Relaxed surfaces of LiGaO2 (Fd-3m)

Miller indices refer to the conventional cell with roughly a = 8.2 Å. A slab's termination, or an adsorbate's site, needn't be the most stable one. Unless it was free, the lattice is the bulk crystal's, which may come from another functional.

A (100) slab (12 Ga, 12 Li and 24 O atoms), relaxed in r2SCAN:
48
Lattice="5.8281 0 0 0 5.8281 0 0 0 24.4945" pbc="T T F"
O 4.371 1.313 7.014
O 4.371 4.515 7.014
O 1.457 1.314 7.135
Li 3.044 2.914 7.077
Li 5.698 2.914 7.077
O 1.457 4.514 7.135
Ga 2.967 0 7.183
Ga 5.775 0 7.183
O 0.098 0 9.141
O 2.816 0 9.141
Ga 1.457 1.464 9.146
Ga 1.457 4.364 9.146
Li 4.371 1.46 9.17
O 0.092 2.914 9.204
O 2.822 2.914 9.204
Li 4.371 4.368 9.17
Li 0.003 0 11.212
Li 2.911 0 11.212
O 1.457 1.559 11.151
Ga 0.002 2.914 11.219
Ga 2.912 2.914 11.219
O 1.457 4.269 11.151
O 4.371 1.555 11.279
O 4.371 4.273 11.279
O 3.012 2.914 13.215
O 5.73 2.914 13.215
O 3.017 0 13.344
O 5.726 0 13.344
Li 1.457 1.454 13.282
Ga 4.371 1.455 13.275
Li 1.457 4.374 13.282
Ga 4.371 4.373 13.275
Ga 2.921 0 15.349
Ga 5.821 0 15.349
O 4.371 1.365 15.29
Li 2.917 2.914 15.324
Li 5.825 2.914 15.324
O 4.371 4.463 15.29
O 1.457 1.359 15.354
O 1.457 4.469 15.354
Ga 1.457 1.51 17.312
Ga 1.457 4.318 17.312
O 0.143 0 17.359
O 2.771 0 17.359
Li 4.371 1.587 17.417
Li 4.371 4.241 17.417
O 0.144 2.914 17.481
O 2.771 2.914 17.481
